Relaxed structures from a DFT study of interstitial H near the interface of amorphous Al2O3 on amorphous SiO2

They can include metastable forms and reference structures, such as a clean host or a free molecule. Learned potentials proposed many of the starting structures, and made any amorphous part.

A periodic cell (Al52HO148Si35, charge -1), relaxed in r2SCAN:
236
Lattice="11 0 0 0 11 0 0 0 24.3453" pbc="T T T"
Al 2.408 8.322 0.08
Al 5.385 1.009 0.176
Al 2.575 2.919 0.194
O 2.9 6.304 0.175
Si 7.137 7.423 0.247
Si 8.936 5.161 0.403
O 4.231 8.64 0.365
Al 10.514 2.641 0.529
O 1.273 1.883 0.627
O 4.152 2.203 0.598
Al 6.053 4.816 0.577
O 2.414 10.181 0.664
Al 0.959 0.172 0.853
O 7.693 4.354 1.156
O 6.082 6.546 1.177
Al 9.859 7.788 1.208
O 9.476 1.51 1.317
O 8.089 8.319 1.258
O 9.583 6.057 1.635
Al 3.894 9.928 1.64
O 1.867 7.869 1.717
O 5.16 0.152 1.76
O 2.722 3.875 1.759
Al 2.421 6.167 1.922
O 5.49 4.148 2.099
Al 4.207 3.023 2.242
O 10.962 3.58 2.241
Al 8.507 1.258 2.643
O 10.523 8.499 2.609
O 0.663 10.779 2.58
Al 7.408 9.084 2.838
O 7.485 10.826 2.845
Al 5.454 6.749 2.91
Al 1.287 9.104 2.877
Al 7.174 4.096 2.991
Al 10.343 5.107 2.958
O 5.795 8.45 2.96
O 7.072 2.264 3.138
Al 1.503 3.638 3.131
O 1.242 5.521 3.085
O 3.724 6.383 3.164
O 3.105 9.775 3.201
Al 5.917 0.848 3.281
O 4.418 1.981 3.642
O 8.796 4.33 3.697
Al 0.308 0.835 3.926
O 1.641 1.966 3.867
O 6.412 5.614 3.942
O 9.586 1.301 4.048
O 8.377 8.367 4.099
O 10.144 6.239 4.309
Al 10.191 7.965 4.321
O 2.784 4.001 4.402
O 0.97 8.518 4.532
Al 2.978 5.706 4.718
Al 3.859 10.237 4.703
O 5.532 10.815 4.705
Al 3.134 2.301 4.977
Al 9.121 5.17 5.331
Al 9.414 2.335 5.459
O 10.9 3.23 5.465
O 0.23 10.872 5.488
O 2.973 0.497 5.596
O 3.551 8.767 5.654
O 4.373 5.666 5.784
Al 6.2 5.916 5.754
Al 7.878 8.188 5.804
O 8.001 6.365 6.037
Al 1.862 8.29 5.979
O 8.375 3.625 6.077
O 1.973 6.549 6.114
O 7.964 10.009 6.135
Al 6.494 0.007 6.236
O 6.091 7.697 6.181
O 9.83 8.313 6.191
Al 9.688 10.397 6.457
Al 1.583 0.12 6.596
O 6.539 1.643 6.639
O 3.506 2.924 6.689
O 10.296 5.446 6.72
O 9.461 1.199 6.796
Al 4.718 8.486 6.922
Al 10.98 3.9 7.044
O 6.076 4.575 7.025
Al 7.097 3.152 7.155
Al 4.307 4.528 7.235
O 5.588 9.967 7.27
O 1.677 9.481 7.363
Al 9.795 6.889 7.587
O 1.266 1.417 7.73
O 1.546 4.213 7.704
Al 1.827 5.929 7.819
O 10.127 10.437 8.206
Al 10.5 1.28 8.348
Al 2.508 2.778 8.254
O 3.532 5.872 8.32
O 10.133 3.084 8.399
O 0.447 6.944 8.446
O 8.748 8.094 8.523
O 3.985 8.739 8.557
O 8.704 5.667 8.753
O 7.348 3.277 8.963
O 4.226 3.611 8.978
Al 2.409 9.372 9.019
Al 5.694 9.6 9.008
Al 8.919 9.685 9.233
Al 8.973 4.023 9.345
O 7.308 10.38 9.333
Al 7.729 6.97 9.402
O 6.21 7.903 9.619
O 5.036 0.118 9.713
Al 5.812 3.642 9.821
O 1.912 2.709 9.949
O 2.408 10.845 9.979
Al 3.698 5.322 10.111
O 10.814 1.01 10.194
O 1.742 5.44 10.175
Al 0.662 6.862 10.22
O 1.872 8.197 10.305
O 5.604 5.282 10.387
Al 6.649 0.646 10.508
Al 1.56 1.224 10.824
O 8.272 1.222 10.933
O 9.775 4.14 10.895
O 9.487 9.851 10.852
O 5.891 2.409 11.106
O 7.767 6.728 11.139
O 3.987 6.855 11.115
Al 4.005 10.82 11.106
Si 9.624 0.398 11.215
Al 5.842 6.961 11.211
O 10.31 7.237 11.178
Al 1.498 3.946 11.274
Si 2.915 7.969 11.613
O 3.304 4.143 11.685
O 3.673 9.311 11.872
O 5.789 10.92 11.939
O 3.074 0.977 12.069
Si 9.044 7.062 12.142
O 0.92 2.35 12.204
O 7.575 3.985 12.225
Si 9.159 4.281 12.388
Si 6.413 2.972 12.594
O 0.884 4.938 12.609
O 10.156 0.605 12.729
O 1.983 7.368 12.767
O 6.003 7.781 12.765
O 9.248 5.742 13.049
O 8.575 8.24 13.141
Si 10.758 1.995 13.319
O 5.295 3.885 13.331
Si 3.686 4.031 13.28
O 9.701 3.182 13.409
Si 6.081 0.251 13.496
O 6.834 1.702 13.509
Si 1.615 5.981 13.565
Si 3.229 1.104 13.702
Si 7.074 8.421 13.778
O 3.107 2.689 14.007
O 3.047 5.31 14.048
O 6.903 10.028 14.102
O 4.641 0.492 14.189
O 2.111 0.213 14.436
O 0.645 6.433 14.752
O 0.13 1.743 14.86
O 6.999 7.737 15.239
Si 1.065 0.657 15.597
Si 10.951 6.558 16.19
O 0.273 10.403 16.18
O 9.751 5.487 16.407
O 10.333 8.04 16.427
O 1.867 1.38 16.767
Si 6.817 7.883 16.832
O 5.341 7.348 17.224
O 1.113 6.311 17.267
Si 10.677 9.372 17.274
O 7.058 9.462 17.261
O 7.741 6.768 17.547
O 8.11 1.232 17.568
O 1.7 3.788 17.701
Si 8.799 5.569 17.731
O 8.141 4.067 17.92
O 3.165 8.387 17.941
O 9.413 10.021 18.014
Si 7.932 10.632 18.041
Si 1.884 2.25 18.11
Si 1.819 5.289 18.279
O 3.377 5.749 18.296
Si 4.179 7.17 18.303
O 0.679 9.017 18.476
Si 7.988 2.567 18.567
O 3.328 2.017 18.806
O 9.726 6.143 18.934
Si 2.172 9.031 19.039
O 0.778 1.691 19.168
O 6.521 2.319 19.248
O 2.593 10.539 19.332
O 7.266 10.789 19.516
O 1.05 5.31 19.71
O 9.075 2.496 19.777
O 4.711 7.315 19.841
Si 3.328 0.838 19.924
O 4.827 0.428 20.213
Si 6.335 0.967 20.154
Si 10.599 5.827 20.27
O 2.323 8.114 20.366
Si 0.824 1.553 20.813
O 9.58 4.822 21.023
Si 3.664 7.533 21.076
O 2.418 1.373 21.174
Si 9.562 3.235 21.165
O 0.007 0.328 21.429
O 0.134 2.893 21.364
O 10.913 6.942 21.354
O 6.64 1.288 21.671
O 3.409 6.177 21.904
O 4.312 8.641 22.055
O 10.045 9.168 22.111
O 8.516 2.867 22.331
Si 0.014 7.974 22.596
Si 10.174 10.688 22.694
O 8.649 0.218 22.83
Si 7.734 1.536 22.825
O 1.563 8.308 22.94
O 2.556 4.017 23.239
Si 3.469 5.335 23.285
H 10.486 1.828 23.443
Si 5.063 9.149 23.362
O 5.111 10.724 23.419
O 6.489 8.378 23.5
O 5.007 4.905 23.594
O 7.994 6.227 23.887
O 10.432 7.423 24.003
O 10.016 4.216 24.145
O 10.866 10.424 24.125
O 6.878 1.794 24.174

A periodic cell (Al52HO148Si35, charge +1), relaxed in r2SCAN:
236
Lattice="11 0 0 0 11 0 0 0 24.3453" pbc="T T T"
Al 2.42 8.346 0.04
Al 5.38 0.967 0.136
Al 2.509 2.871 0.136
O 2.854 6.334 0.201
Si 7.113 7.412 0.249
O 1.021 1.921 0.379
Si 8.856 5.134 0.401
O 4.22 8.663 0.364
O 4.111 2.152 0.491
H 8.381 1.702 0.57
Al 5.957 4.829 0.596
O 2.442 10.268 0.582
Al 0.954 0.157 0.725
Al 10.541 2.833 0.82
O 7.609 4.313 1.118
O 9.18 1.704 1.181
O 6.048 6.545 1.184
Al 9.834 7.725 1.247
O 8.079 8.297 1.257
O 9.507 5.998 1.644
Al 3.876 9.949 1.639
O 5.156 0.174 1.743
O 1.87 7.992 1.697
O 2.613 3.639 1.766
Al 2.356 6.304 1.945
O 5.411 4.102 2.088
Al 4.158 2.931 2.187
O 10.879 3.463 2.404
O 0.603 10.846 2.471
O 10.511 8.502 2.61
Al 8.456 1.272 2.747
Al 7.393 9.074 2.847
O 7.498 10.826 2.813
O 1.133 5.481 2.878
Al 5.398 6.784 2.928
O 5.757 8.482 2.925
Al 1.251 9.159 2.89
Al 7.096 4.124 3.019
Al 10.286 5.105 2.987
O 7.041 2.269 3.149
Al 1.497 3.654 3.202
O 3.653 6.421 3.199
O 3.057 9.86 3.192
Al 5.874 0.852 3.296
O 4.399 1.973 3.635
O 8.736 4.354 3.683
Al 0.369 0.821 3.934
O 1.666 1.969 3.892
O 6.354 5.623 3.918
O 9.66 1.362 3.976
O 8.368 8.352 4.089
O 10.162 6.231 4.318
Al 10.191 7.961 4.345
O 2.741 4.061 4.431
O 0.985 8.5 4.521
Al 3.852 10.243 4.715
O 5.536 10.799 4.691
Al 3.03 5.736 4.826
Al 3.151 2.324 5.006
O 10.903 3.331 5.405
Al 9.137 5.168 5.363
Al 9.461 2.361 5.452
O 0.265 10.853 5.451
O 2.99 0.51 5.605
O 3.555 8.761 5.638
O 4.422 5.678 5.825
Al 6.227 5.925 5.768
Al 7.887 8.194 5.816
O 8.001 6.366 6
Al 1.863 8.288 6
O 8.399 3.621 6.064
O 7.982 10.023 6.101
Al 6.507 0.005 6.238
O 2 6.552 6.167
O 6.102 7.714 6.161
O 9.842 8.331 6.178
Al 9.707 10.384 6.458
Al 1.602 0.12 6.607
O 6.578 1.653 6.573
O 9.529 1.2 6.741
O 3.547 2.938 6.68
O 10.304 5.471 6.734
Al 4.726 8.49 6.923
Al 0.021 3.932 7.032
O 6.122 4.571 7.014
Al 7.128 3.144 7.157
Al 4.361 4.524 7.28
O 5.598 9.972 7.265
O 1.685 9.488 7.365
Al 9.83 6.889 7.647
O 1.283 1.439 7.701
O 1.59 4.217 7.684
Al 1.873 5.923 7.933
O 10.136 10.454 8.196
Al 10.53 1.294 8.35
Al 2.547 2.78 8.258
O 3.601 5.866 8.343
O 10.15 3.097 8.362
O 0.469 6.966 8.472
O 8.754 8.107 8.509
O 3.992 8.741 8.544
O 8.723 5.683 8.757
O 7.379 3.275 8.955
O 4.277 3.584 8.966
Al 2.428 9.38 9.036
Al 5.711 9.605 9.014
Al 8.937 9.695 9.239
Al 9 4.03 9.344
O 7.328 10.389 9.317
Al 7.741 6.984 9.413
O 6.221 7.912 9.621
O 5.061 0.123 9.715
Al 5.85 3.637 9.837
O 1.935 2.716 9.937
O 2.433 10.861 9.972
Al 3.748 5.332 10.142
O 1.774 5.455 10.109
O 10.844 1.024 10.182
Al 0.686 6.88 10.257
O 1.902 8.206 10.322
O 5.635 5.283 10.391
Al 6.677 0.649 10.515
Al 1.589 1.234 10.832
O 9.52 9.863 10.847
O 8.304 1.23 10.915
O 9.811 4.148 10.885
O 5.921 2.402 11.11
O 7.782 6.743 11.145
O 4.013 6.86 11.137
Al 4.039 10.836 11.116
Si 9.656 0.412 11.21
Al 5.869 6.97 11.233
O 10.316 7.259 11.176
Al 1.517 3.955 11.252
Si 2.948 7.985 11.634
O 3.324 4.156 11.668
O 3.712 9.324 11.871
O 5.825 10.92 11.944
O 3.088 0.978 12.075
O 0.949 2.376 12.197
O 7.608 3.98 12.207
Si 9.059 7.077 12.152
Si 9.189 4.29 12.38
O 0.908 4.996 12.543
Si 6.448 2.97 12.598
O 10.194 0.622 12.718
O 2.007 7.397 12.787
O 6.023 7.781 12.787
O 9.268 5.75 13.045
O 8.595 8.255 13.149
Si 10.79 2.011 13.317
O 5.321 3.887 13.315
Si 3.712 4.033 13.269
O 9.74 3.203 13.408
Si 6.11 0.253 13.505
O 6.87 1.702 13.514
Si 1.639 5.992 13.551
Si 3.253 1.11 13.711
Si 7.097 8.422 13.797
O 3.128 2.698 14
O 3.064 5.31 14.029
O 6.915 10.026 14.128
O 4.669 0.506 14.19
O 2.147 0.218 14.462
O 0.661 6.392 14.75
O 0.16 1.746 14.857
O 7.044 7.717 15.252
Si 1.063 0.635 15.593
O 0.254 10.365 16.129
Si 10.966 6.526 16.181
O 9.791 5.435 16.439
O 10.315 7.995 16.402
O 1.809 1.314 16.831
Si 6.864 7.845 16.842
O 5.393 7.305 17.245
Si 10.677 9.334 17.229
O 1.127 6.309 17.275
O 7.083 9.425 17.282
O 8.143 1.193 17.569
O 7.795 6.74 17.572
O 1.701 3.768 17.655
Si 8.834 5.527 17.751
O 8.179 4.024 17.947
O 3.209 8.358 17.942
O 9.444 9.989 18.023
Si 7.962 10.592 18.039
Si 1.855 2.246 18.122
Si 1.857 5.263 18.238
O 3.413 5.71 18.262
Si 4.213 7.131 18.294
O 0.688 8.95 18.417
Si 7.99 2.522 18.552
O 3.287 2.014 18.848
O 9.744 6.057 18.996
Si 2.169 8.996 18.993
O 0.735 1.768 19.224
O 6.496 2.283 19.183
O 2.527 10.528 19.27
O 7.288 10.773 19.522
O 1.128 5.252 19.7
O 9.029 2.416 19.825
Si 3.301 0.781 19.897
O 4.701 7.262 19.857
O 4.804 0.339 20.134
Si 6.288 0.931 20.069
Si 10.682 5.735 20.273
O 2.307 8.116 20.354
Si 0.804 1.378 20.809
O 9.766 4.675 21.075
Si 3.635 7.51 21.055
O 2.395 1.245 21.192
Si 9.563 3.114 21.195
O 0.038 0.032 21.262
O 10.983 6.823 21.402
O 6.52 1.324 21.606
O 0.012 2.521 21.635
O 3.328 6.185 21.924
O 4.267 8.606 22.069
O 9.904 8.957 22.185
O 8.488 2.845 22.384
Si 10.127 10.507 22.505
O 8.688 0.243 22.591
Si 0.002 7.846 22.633
Si 7.678 1.482 22.672
O 1.496 8.374 22.953
O 2.452 4.05 23.264
Si 3.393 5.349 23.298
Si 5.054 9.129 23.341
O 5.137 10.702 23.368
O 6.476 8.36 23.493
O 4.922 4.892 23.609
O 7.976 6.22 23.875
O 10.77 10.621 23.977
O 6.979 1.616 24.149
O 10.487 7.319 24.077
O 9.961 4.145 24.198

A periodic cell (Al52HO148Si35, charge +1), relaxed in r2SCAN:
236
Lattice="11 0 0 0 11 0 0 0 24.3453" pbc="T T T"
Al 2.506 2.884 0.139
Al 2.444 8.295 0.072
Al 5.362 0.972 0.156
O 2.87 6.321 0.206
O 1.045 1.897 0.315
Si 7.11 7.382 0.27
Si 8.875 5.091 0.395
O 4.222 8.657 0.403
O 4.078 2.138 0.513
Al 5.954 4.78 0.597
O 2.398 10.236 0.601
Al 0.954 0.203 0.812
Al 10.509 2.755 0.835
O 7.621 4.326 1.126
O 9.473 1.442 1.165
O 6.041 6.504 1.176
Al 9.765 7.731 1.341
O 8.029 8.257 1.325
O 9.635 5.984 1.563
O 1.839 7.94 1.708
Al 3.857 9.955 1.651
O 5.132 0.167 1.757
O 2.612 3.657 1.771
Al 2.37 6.259 1.964
O 5.413 4.075 2.09
Al 4.149 2.915 2.205
O 10.911 3.49 2.377
O 0.626 10.81 2.506
Al 8.508 1.225 2.562
O 10.495 8.524 2.65
O 7.484 10.805 2.79
Al 5.406 6.739 2.937
Al 1.264 9.127 2.917
Al 7.35 9.069 2.894
Al 7.112 4.081 3.014
Al 10.318 5.099 2.986
O 1.166 5.479 2.958
O 5.735 8.439 2.963
O 7.087 2.243 3.079
Al 1.495 3.632 3.22
O 3.666 6.384 3.2
O 3.056 9.819 3.202
Al 5.921 0.841 3.285
O 4.418 1.96 3.649
O 8.752 4.366 3.649
Al 0.319 0.824 3.934
O 1.657 1.94 3.886
O 6.36 5.583 3.927
O 9.606 1.328 3.953
O 8.35 8.35 4.115
O 10.138 6.244 4.297
O 2.752 4.022 4.44
Al 10.179 7.969 4.379
O 0.981 8.484 4.544
Al 3.863 10.222 4.717
O 5.545 10.785 4.684
Al 3.013 5.707 4.82
Al 3.159 2.292 5.01
Al 9.122 5.165 5.339
Al 9.414 2.347 5.399
O 10.871 3.317 5.371
O 0.244 10.847 5.452
O 2.988 0.485 5.605
O 3.553 8.743 5.646
O 4.411 5.657 5.819
Al 6.218 5.907 5.775
Al 7.873 8.184 5.841
O 8.362 3.618 6.021
O 7.994 6.356 6.005
Al 1.865 8.269 6.014
O 7.967 10.013 6.122
Al 6.494 -0.001 6.24
O 1.99 6.531 6.164
O 6.094 7.692 6.189
O 9.83 8.319 6.193
Al 9.686 10.402 6.451
Al 1.589 0.107 6.597
O 6.558 1.646 6.58
O 9.507 1.214 6.725
O 3.541 2.916 6.689
O 10.29 5.457 6.715
Al 4.717 8.475 6.936
Al 0.001 3.913 7.001
O 6.109 4.565 7.031
Al 7.12 3.137 7.15
Al 4.347 4.512 7.278
O 5.579 9.966 7.263
O 1.674 9.479 7.368
Al 9.812 6.876 7.633
O 1.267 1.429 7.691
O 1.569 4.199 7.665
Al 1.852 5.904 7.924
O 10.114 10.463 8.188
Al 10.512 1.296 8.335
Al 2.528 2.769 8.251
O 10.136 3.097 8.348
O 3.58 5.86 8.337
O 0.452 6.952 8.461
O 8.739 8.103 8.504
O 3.98 8.738 8.555
O 8.712 5.679 8.752
O 7.375 3.269 8.95
O 4.261 3.588 8.972
Al 2.414 9.377 9.036
Al 5.695 9.607 9.013
Al 8.919 9.694 9.228
Al 8.994 4.028 9.336
O 7.311 10.39 9.314
Al 7.727 6.98 9.408
O 6.209 7.912 9.62
O 5.044 0.125 9.711
Al 5.844 3.64 9.824
O 1.92 2.714 9.932
O 2.415 10.859 9.972
Al 3.735 5.324 10.133
O 1.755 5.448 10.104
O 10.826 1.027 10.173
Al 0.668 6.875 10.244
O 1.885 8.2 10.319
O 5.626 5.285 10.383
Al 6.661 0.652 10.508
Al 1.571 1.234 10.825
O 9.507 9.861 10.836
O 8.288 1.228 10.917
O 9.806 4.15 10.878
O 5.908 2.406 11.101
O 7.771 6.742 11.141
O 3.997 6.854 11.133
Al 4.022 10.835 11.112
Si 9.642 0.409 11.201
Al 1.501 3.957 11.249
Al 5.854 6.971 11.226
O 10.306 7.257 11.173
Si 2.932 7.98 11.628
O 3.308 4.158 11.665
O 3.698 9.32 11.862
O 5.808 10.925 11.939
O 3.073 0.977 12.075
Si 9.047 7.077 12.145
O 0.934 2.378 12.191
O 7.595 3.986 12.191
Si 9.176 4.292 12.369
Si 6.435 2.977 12.586
O 0.897 4.995 12.552
O 10.184 0.618 12.71
O 1.995 7.4 12.789
O 6.011 7.786 12.779
O 9.257 5.75 13.04
O 8.585 8.254 13.146
Si 10.772 2.012 13.305
O 5.311 3.896 13.306
Si 3.702 4.04 13.263
O 9.718 3.2 13.397
Si 6.1 0.261 13.497
O 6.858 1.711 13.505
Si 1.629 5.995 13.554
Si 3.247 1.117 13.707
Si 7.085 8.43 13.786
O 3.121 2.704 13.998
O 3.056 5.316 14.029
O 6.91 10.034 14.117
O 4.661 0.511 14.188
O 2.143 0.235 14.475
O 0.143 1.76 14.848
O 0.66 6.401 14.764
O 7.026 7.733 15.247
Si 1.06 0.671 15.595
Si 10.973 6.564 16.196
O 0.264 10.406 16.157
O 10.329 8.036 16.422
O 9.804 5.471 16.478
O 1.798 1.383 16.821
Si 6.854 7.878 16.834
O 1.136 6.375 17.295
O 5.377 7.371 17.257
Si 10.688 9.374 17.252
O 7.098 9.457 17.266
O 8.139 1.228 17.587
O 7.764 6.754 17.564
O 1.791 3.85 17.657
Si 8.836 5.579 17.78
O 8.227 4.06 18.027
O 3.236 8.481 17.997
O 9.45 10.025 18.041
Si 7.964 10.621 18.04
Si 1.916 2.32 18.098
Si 1.857 5.337 18.271
O 3.397 5.822 18.341
Si 4.218 7.23 18.332
O 0.702 9.02 18.451
Si 8.019 2.542 18.596
O 3.351 2.02 18.791
O 9.735 6.199 19.003
Si 2.172 9.067 19.054
O 0.798 1.916 19.231
O 6.54 2.31 19.262
O 2.51 10.587 19.425
O 7.295 10.774 19.525
O 1.07 5.286 19.711
Si 3.346 0.863 19.923
O 9.069 2.37 19.856
O 4.723 7.352 19.89
Si 6.341 0.942 20.131
O 4.833 0.399 20.188
Si 10.619 5.761 20.281
O 2.291 8.119 20.377
Si 0.893 1.614 20.824
O 9.604 4.716 20.974
Si 3.635 7.529 21.081
O 2.477 1.462 21.196
Si 9.534 3.156 21.206
O 0.156 0.257 21.318
O 10.912 6.724 21.542
O 0.05 2.727 21.628
O 6.628 1.252 21.666
O 3.348 6.177 21.914
O 10.079 9.069 21.92
O 4.244 8.607 22.122
O 8.494 2.873 22.411
Si 10.162 10.595 22.367
Si 0.025 7.915 22.584
O 8.777 0.299 22.689
Si 7.706 1.522 22.807
O 1.539 8.292 22.961
O 2.459 4.055 23.258
Si 3.412 5.341 23.291
Si 5.058 9.123 23.379
O 5.128 10.693 23.396
O 6.479 8.341 23.516
O 4.939 4.879 23.596
O 8.047 6.242 23.893
O 10.848 10.449 23.943
O 10.369 7.873 24.098
O 6.902 1.684 24.191
O 9.975 4.103 24.192
H 10.656 9.489 24.179

A periodic cell (Al52HO148Si35, net moment 1 μB), relaxed in r2SCAN:
236
Lattice="11 0 0 0 11 0 0 0 24.3453" pbc="T T T"
Al 2.118 8.836 0.038
Al 5.415 1.023 0.105
Al 2.455 2.797 0.086
O 0.913 1.926 0.286
O 2.953 6.173 0.287
Si 7.056 7.511 0.295
O 3.932 8.941 0.303
O 4.115 2.168 0.439
Si 8.867 5.303 0.416
O 10.402 9.861 0.447
Al 5.958 4.912 0.579
O 2.064 10.54 0.67
Al 10.501 2.893 0.841
Al 0.369 0.312 1.015
O 7.617 4.462 1.144
Al 9.921 8.062 1.096
O 5.982 6.625 1.198
O 8.063 8.392 1.248
O 9.68 1.389 1.28
O 9.54 6.194 1.611
O 1.772 8.104 1.615
Al 3.63 10.261 1.568
O 5.107 0.228 1.712
O 2.567 3.534 1.73
Al 2.364 6.448 1.897
O 5.395 4.139 2.046
Al 4.157 2.947 2.128
O 10.856 3.594 2.408
Al 8.534 1.253 2.611
O 10.515 8.484 2.669
O 0.514 10.895 2.741
O 1.182 5.569 2.843
O 7.489 10.85 2.781
Al 10.299 5.259 2.927
Al 7.423 9.098 2.865
Al 1.193 9.227 2.936
O 7.096 2.296 3.005
Al 7.11 4.158 2.969
Al 5.391 6.826 2.951
O 5.823 8.483 3.041
Al 1.502 3.724 3.142
Al 5.918 0.886 3.243
O 3.633 6.542 3.205
O 3.018 9.929 3.167
O 4.41 2.014 3.608
O 8.729 4.468 3.659
O 1.635 2.05 3.906
O 6.315 5.623 3.931
Al 0.281 0.973 4.103
O 9.526 1.367 4.062
O 8.391 8.382 4.12
O 2.743 4.119 4.395
O 10.221 6.247 4.367
Al 10.192 7.978 4.362
O 0.973 8.573 4.569
Al 3.848 10.302 4.673
O 5.535 10.859 4.67
Al 3.025 5.792 4.773
Al 3.13 2.375 4.968
Al 9.116 5.182 5.327
O 10.881 3.1 5.541
O 2.966 0.546 5.595
Al 9.342 2.297 5.553
O 3.563 8.817 5.615
O 0.21 10.925 5.574
O 4.391 5.718 5.829
Al 6.205 5.94 5.764
Al 7.876 8.204 5.818
O 7.995 6.375 6.011
Al 1.884 8.334 6
O 8.354 3.649 6.061
O 1.988 6.592 6.133
O 7.962 10.02 6.136
Al 6.499 0.032 6.215
O 6.101 7.724 6.194
O 9.827 8.318 6.223
Al 9.681 10.377 6.525
Al 1.607 0.151 6.638
O 6.562 1.683 6.558
O 3.502 2.977 6.672
O 10.289 5.419 6.725
O 9.397 1.171 6.881
Al 4.726 8.538 6.898
O 6.083 4.602 7.037
Al 10.974 3.875 7.073
Al 7.087 3.175 7.164
Al 4.32 4.549 7.266
O 5.589 10.015 7.268
O 1.704 9.506 7.38
Al 9.805 6.869 7.611
O 1.539 4.22 7.715
O 1.273 1.435 7.77
Al 1.83 5.932 7.833
Al 2.517 2.798 8.274
O 3.528 5.859 8.348
O 10.155 10.418 8.257
Al 10.502 1.271 8.399
O 10.123 3.074 8.429
O 0.45 6.935 8.458
O 8.766 8.083 8.549
O 4.001 8.744 8.538
O 8.698 5.654 8.75
O 7.337 3.268 8.969
O 4.235 3.585 8.975
Al 2.434 9.378 9.036
Al 5.715 9.599 9.007
Al 8.943 9.665 9.284
Al 8.963 4.014 9.37
Al 7.731 6.96 9.408
O 7.331 10.364 9.351
O 6.215 7.895 9.619
O 5.062 0.11 9.727
Al 5.806 3.621 9.847
O 1.919 2.72 9.969
O 2.432 10.852 9.989
Al 3.694 5.322 10.14
O 10.832 1.004 10.233
O 1.747 5.441 10.201
Al 0.672 6.863 10.235
O 1.884 8.199 10.311
O 5.597 5.265 10.399
Al 6.672 0.628 10.531
Al 1.582 1.229 10.841
O 9.767 4.14 10.917
O 9.503 9.849 10.902
O 8.29 1.218 10.951
O 5.905 2.39 11.131
O 7.77 6.708 11.142
O 3.992 6.858 11.12
Al 4.027 10.819 11.117
Al 5.845 6.949 11.211
O 10.311 7.232 11.179
Si 9.641 0.398 11.256
Al 1.505 3.945 11.297
Si 2.924 7.972 11.624
O 3.315 4.139 11.704
O 3.678 9.315 11.885
O 5.808 10.897 11.957
O 3.097 0.983 12.075
Si 9.047 7.056 12.143
O 0.937 2.352 12.226
O 7.581 3.969 12.264
Si 9.163 4.28 12.414
Si 6.426 2.946 12.624
O 0.894 4.936 12.633
O 10.165 0.618 12.771
O 1.994 7.365 12.776
O 5.997 7.764 12.762
O 9.254 5.747 13.065
O 8.573 8.241 13.131
Si 10.779 2.009 13.347
Si 3.698 4.016 13.299
O 9.722 3.195 13.441
O 5.303 3.852 13.359
Si 6.086 0.222 13.518
O 6.849 1.67 13.534
Si 1.641 5.977 13.576
Si 3.238 1.096 13.708
Si 7.073 8.388 13.775
O 3.108 2.678 14.028
O 3.069 5.303 14.063
O 6.88 9.985 14.14
O 4.645 0.479 14.204
O 2.111 0.194 14.422
O 0.688 6.432 14.778
O 0.169 1.768 14.89
O 7.024 7.634 15.208
Si 1.081 0.641 15.59
Si 10.998 6.538 16.211
O 0.24 10.405 16.155
O 9.835 5.427 16.441
O 10.35 8.006 16.457
O 1.919 1.303 16.781
Si 6.894 7.805 16.799
O 7.147 9.4 17.146
O 1.157 6.316 17.305
O 5.441 7.29 17.275
Si 10.697 9.363 17.261
O 7.843 6.727 17.546
O 8.139 1.19 17.579
O 1.78 3.77 17.594
Si 8.854 5.491 17.737
O 8.16 4.002 17.909
O 3.225 8.3 17.918
Si 7.942 10.57 17.974
Si 1.942 2.249 18.066
O 9.441 9.99 18.054
Si 1.91 5.247 18.227
O 3.469 5.675 18.248
Si 4.249 7.103 18.313
O 0.745 9.043 18.433
Si 8.022 2.517 18.574
O 3.348 2.021 18.842
O 9.749 5.963 19.008
Si 2.241 9.001 18.983
O 0.78 1.795 19.121
O 2.742 10.504 19.203
O 6.589 2.265 19.325
O 7.132 10.666 19.38
O 1.178 5.218 19.685
O 9.121 2.469 19.789
Si 3.357 0.801 19.913
O 4.708 7.234 19.878
Si 6.373 0.875 20.152
Si 10.739 5.718 20.264
O 2.334 8.12 20.339
O 4.838 0.511 20.372
Si 0.79 1.325 20.683
O 0.031 10.913 20.895
O 2.347 1.181 21.141
Si 3.642 7.507 21.086
Si 9.611 3.109 21.212
O 9.914 4.661 21.155
O 0.001 6.925 21.272
Si 9.592 10.43 21.493
O 6.917 0.964 21.642
O 0.009 2.389 21.6
O 3.312 6.215 21.978
O 4.269 8.665 22.023
O 9.807 8.983 22.141
O 8.5 2.86 22.36
Si 10.947 7.892 22.556
O 9.11 0.346 22.817
Si 7.88 1.44 22.823
O 1.396 8.531 22.884
O 2.517 3.987 23.209
Si 3.432 5.308 23.331
Si 4.921 9.249 23.345
O 5.021 10.824 23.304
O 4.999 4.889 23.532
O 6.33 8.491 23.62
O 7.898 6.329 23.88
O 10.421 7.27 23.945
H 9.796 10.151 24.087
O 7.037 1.573 24.186
O 9.886 4.205 24.229
